Relaxed surfaces of Sc2ZnSe4 (Pnma)

Miller indices refer to the conventional cell with roughly a = 13.5 Å, b = 7.8 Å, c = 6.4 Å. A slab's termination, or an adsorbate's site, needn't be the most stable one. Unless it was free, the lattice is the bulk crystal's, which may come from another functional.

A (101) slab with CO added as an adsorbate (1 C, 1 O, 16 Sc, 32 Se and 8 Zn atoms), relaxed in r2SCAN with the first 29 atoms held:
58
Lattice="7.7589 0 0 0 14.8699 0 0 0 26.4081" pbc="T T F"
Zn 1.94 10.008 6.43
Se 3.882 8.733 6.7
Se 7.757 8.733 6.7
Se 5.819 2.467 7.075
Se 1.94 1.984 7.187
Zn 5.819 4.776 7.453
Sc 1.94 7.293 7.789
Se 1.94 11.893 7.909
Sc 1.94 14.505 8.189
Se 5.819 11.96 8.3
Se 0.035 5.464 8.599
Se 3.844 5.464 8.599
Sc 0.016 2.711 8.914
Sc 3.863 2.711 8.914
Sc 3.967 10.251 8.968
Sc 7.672 10.251 8.968
Se 3.92 0.09 9.721
Se 7.718 0.09 9.721
Se 1.94 8.693 9.932
Se 5.819 8.549 9.957
Sc 5.819 5.907 10.517
Se 5.819 3.217 10.731
Sc 5.819 13.156 10.677
Se 1.94 3.138 10.849
Zn 1.94 0.735 11.124
Se 0.023 11.505 11.444
Se 3.857 11.505 11.444
Zn 5.819 10.075 11.878
Zn 1.94 7.545 12.03
Se 3.898 6.105 12.467
Se 7.74 6.106 12.467
Zn 5.818 2.013 12.785
Se 5.818 14.484 13.057
Sc 1.939 4.444 13.239
Se 1.939 14.405 13.178
Sc 1.94 11.725 13.401
Se 5.819 8.904 13.962
Se 1.94 9.067 13.954
Se 0.04 2.648 14.199
Se 3.839 2.648 14.2
Sc 0.092 7.361 14.932
Sc 3.788 7.36 14.932
Sc 3.882 0.009 15.007
Sc 7.755 0.008 15.005
Se 7.728 12.15 15.282
Se 3.909 12.15 15.284
Se 1.939 5.657 15.616
Sc 5.819 3.1 15.73
Se 5.819 5.729 16.016
Sc 5.818 10.342 16.071
Zn 1.937 12.695 16.598
Se 5.819 0.749 16.727
Se 1.939 0.209 16.834
Se -0.001 8.909 17.203
Se 3.88 8.906 17.203
Zn 5.82 7.627 17.476
C 1.949 11.762 18.429
O 1.963 11.458 19.51

A (101) slab with CO added as an adsorbate (1 C, 1 O, 16 Sc, 32 Se and 8 Zn atoms), relaxed in r2SCAN with the first 29 atoms held:
58
Lattice="7.7589 0 0 0 14.8699 0 0 0 26.4081" pbc="T T F"
Zn 1.94 10.008 6.43
Se 3.882 8.733 6.7
Se 7.757 8.733 6.7
Se 5.819 2.467 7.075
Se 1.94 1.984 7.187
Zn 5.819 4.776 7.453
Sc 1.94 7.293 7.789
Se 1.94 11.893 7.909
Sc 1.94 14.505 8.189
Se 5.819 11.96 8.3
Se 0.035 5.464 8.599
Se 3.844 5.464 8.599
Sc 0.016 2.711 8.914
Sc 3.863 2.711 8.914
Sc 3.967 10.251 8.968
Sc 7.672 10.251 8.968
Se 3.92 0.09 9.721
Se 7.718 0.09 9.721
Se 1.94 8.693 9.932
Se 5.819 8.549 9.957
Sc 5.819 5.907 10.517
Se 5.819 3.217 10.731
Sc 5.819 13.156 10.677
Se 1.94 3.138 10.849
Zn 1.94 0.735 11.124
Se 0.023 11.505 11.444
Se 3.857 11.505 11.444
Zn 5.819 10.075 11.878
Zn 1.94 7.545 12.03
Se 3.898 6.103 12.461
Se 7.739 6.114 12.464
Zn 5.856 2.052 12.813
Se 5.823 14.503 13.048
Sc 1.926 4.449 13.24
Se 1.934 14.393 13.168
Sc 1.934 11.708 13.388
Se 1.96 9.072 13.945
Se 5.832 8.929 13.973
Se 3.817 2.636 14.193
Se 0.025 2.69 14.259
Sc 0.11 7.381 14.93
Sc 3.811 7.362 14.93
Sc 3.893 0.004 14.976
Sc 7.742 0.061 14.98
Se 3.907 12.138 15.305
Se 7.718 12.161 15.301
Se 1.956 5.663 15.614
Sc 5.728 3.087 15.801
Se 5.858 5.735 15.943
Sc 5.829 10.326 16.117
Zn 1.932 12.838 16.451
Se 5.808 0.678 16.725
Se 1.94 0.278 16.827
Se 0.012 8.888 17.204
Se 3.89 8.877 17.204
Zn 5.833 7.598 17.446
C 4.237 3.351 17.69
O 3.536 3.419 18.566

A (101) slab (16 Sc, 32 Se and 8 Zn atoms), relaxed in HSE06+D4 with the first 29 atoms held:
56
Lattice="7.7589 0 0 0 14.8699 0 0 0 26.4081" pbc="T T F"
Zn 1.94 10.008 6.43
Se 3.882 8.733 6.7
Se 7.757 8.733 6.7
Se 5.819 2.467 7.075
Se 1.94 1.984 7.187
Zn 5.819 4.776 7.453
Sc 1.94 7.293 7.789
Se 1.94 11.893 7.909
Sc 1.94 14.505 8.189
Se 5.819 11.96 8.3
Se 0.035 5.464 8.599
Se 3.844 5.464 8.599
Sc 0.016 2.711 8.914
Sc 3.863 2.711 8.914
Sc 3.967 10.251 8.968
Sc 7.672 10.251 8.968
Se 3.92 0.09 9.721
Se 7.718 0.09 9.721
Se 1.94 8.693 9.932
Se 5.819 8.549 9.957
Sc 5.819 5.907 10.517
Se 5.819 3.217 10.731
Sc 5.819 13.156 10.677
Se 1.94 3.138 10.849
Zn 1.94 0.735 11.124
Se 0.023 11.505 11.444
Se 3.857 11.505 11.444
Zn 5.819 10.075 11.878
Zn 1.94 7.545 12.03
Se 3.9 6.091 12.443
Se 7.738 6.091 12.443
Zn 5.819 1.98 12.751
Se 5.819 14.448 13.04
Sc 1.94 4.447 13.207
Se 1.94 14.369 13.155
Sc 1.94 11.69 13.362
Se 5.819 8.877 13.939
Se 1.94 9.062 13.944
Se 0.048 2.634 14.147
Se 3.831 2.634 14.147
Sc 3.892 0.018 14.946
Sc 7.746 0.018 14.946
Sc 0.088 7.35 14.89
Sc 3.792 7.35 14.89
Se 3.917 12.137 15.242
Se 7.721 12.137 15.242
Se 1.94 5.644 15.562
Sc 5.819 3.098 15.657
Se 5.819 5.716 15.928
Sc 5.819 10.307 16.053
Zn 1.94 12.803 16.423
Se 5.819 0.753 16.653
Se 1.94 0.26 16.77
Se 0 8.881 17.137
Se 3.879 8.881 17.137
Zn 5.819 7.588 17.44

A (101) slab with CO added as an adsorbate (1 C, 1 O, 16 Sc, 32 Se and 8 Zn atoms), relaxed in HSE06+D4 with the first 29 atoms held:
58
Lattice="7.7589 0 0 0 14.8699 0 0 0 26.4081" pbc="T T F"
Zn 1.94 10.008 6.43
Se 3.882 8.733 6.7
Se 7.757 8.733 6.7
Se 5.819 2.467 7.075
Se 1.94 1.984 7.187
Zn 5.819 4.776 7.453
Sc 1.94 7.293 7.789
Se 1.94 11.893 7.909
Sc 1.94 14.505 8.189
Se 5.819 11.96 8.3
Se 0.035 5.464 8.599
Se 3.844 5.464 8.599
Sc 0.016 2.711 8.914
Sc 3.863 2.711 8.914
Sc 3.967 10.251 8.968
Sc 7.672 10.251 8.968
Se 3.92 0.09 9.721
Se 7.718 0.09 9.721
Se 1.94 8.693 9.932
Se 5.819 8.549 9.957
Sc 5.819 5.907 10.517
Se 5.819 3.217 10.731
Sc 5.819 13.156 10.677
Se 1.94 3.138 10.849
Zn 1.94 0.735 11.124
Se 0.023 11.505 11.444
Se 3.857 11.505 11.444
Zn 5.819 10.075 11.878
Zn 1.94 7.545 12.03
Se 3.895 6.085 12.435
Se 7.746 6.074 12.432
Zn 5.787 2.009 12.772
Se 5.817 14.466 13.024
Se 1.948 14.357 13.143
Sc 1.953 4.427 13.209
Sc 1.944 11.68 13.347
Se 5.807 8.87 13.924
Se 1.922 9.061 13.936
Se 0.072 2.603 14.141
Se 3.843 2.655 14.21
Sc 3.897 0.028 14.927
Sc 0.071 7.336 14.866
Sc 3.77 7.353 14.866
Sc 7.749 14.85 14.922
Se 3.925 12.132 15.221
Se 7.724 12.113 15.223
Se 1.926 5.642 15.559
Sc 5.906 3.067 15.719
Se 5.784 5.714 15.844
Sc 5.811 10.296 16.037
Zn 1.946 12.778 16.404
Se 5.832 0.666 16.648
Se 1.942 0.235 16.759
Se 3.872 8.869 17.119
Se 7.747 8.858 17.117
Zn 5.807 7.558 17.391
C 7.489 3.349 17.529
O 0.495 3.42 18.342

A (101) slab with CO added as an adsorbate (1 C, 1 O, 16 Sc, 32 Se and 8 Zn atoms), relaxed in HSE06+D4 with the first 29 atoms held:
58
Lattice="7.7589 0 0 0 14.8699 0 0 0 26.4081" pbc="T T F"
Zn 1.94 10.008 6.43
Se 3.882 8.733 6.7
Se 7.757 8.733 6.7
Se 5.819 2.467 7.075
Se 1.94 1.984 7.187
Zn 5.819 4.776 7.453
Sc 1.94 7.293 7.789
Se 1.94 11.893 7.909
Sc 1.94 14.505 8.189
Se 5.819 11.96 8.3
Se 0.035 5.464 8.599
Se 3.844 5.464 8.599
Sc 0.016 2.711 8.914
Sc 3.863 2.711 8.914
Sc 3.967 10.251 8.968
Sc 7.672 10.251 8.968
Se 3.92 0.09 9.721
Se 7.718 0.09 9.721
Se 1.94 8.693 9.932
Se 5.819 8.549 9.957
Sc 5.819 5.907 10.517
Se 5.819 3.217 10.731
Sc 5.819 13.156 10.677
Se 1.94 3.138 10.849
Zn 1.94 0.735 11.124
Se 0.023 11.505 11.444
Se 3.857 11.505 11.444
Zn 5.819 10.075 11.878
Zn 1.94 7.545 12.03
Se 3.893 6.076 12.437
Se 7.745 6.076 12.437
Zn 5.818 1.972 12.745
Se 5.819 14.448 13.034
Sc 1.939 4.425 13.21
Se 1.94 14.366 13.15
Sc 1.94 11.694 13.361
Se 5.819 8.842 13.91
Se 1.94 9.056 13.943
Se 0.05 2.613 14.15
Se 3.829 2.613 14.151
Sc 0.097 7.331 14.868
Sc 3.783 7.331 14.868
Sc 3.88 14.851 14.949
Sc 7.758 14.851 14.949
Se 3.918 12.124 15.207
Se 7.721 12.124 15.208
Se 1.94 5.633 15.567
Sc 5.819 3.076 15.653
Se 5.819 5.705 15.907
Sc 5.819 10.311 15.987
Zn 1.939 12.668 16.523
Se 5.819 0.729 16.651
Se 1.94 0.186 16.763
Se 3.886 8.887 17.113
Se 7.753 8.887 17.113
Zn 5.819 7.583 17.414
C 1.946 11.68 18.384
O 1.954 11.32 19.441
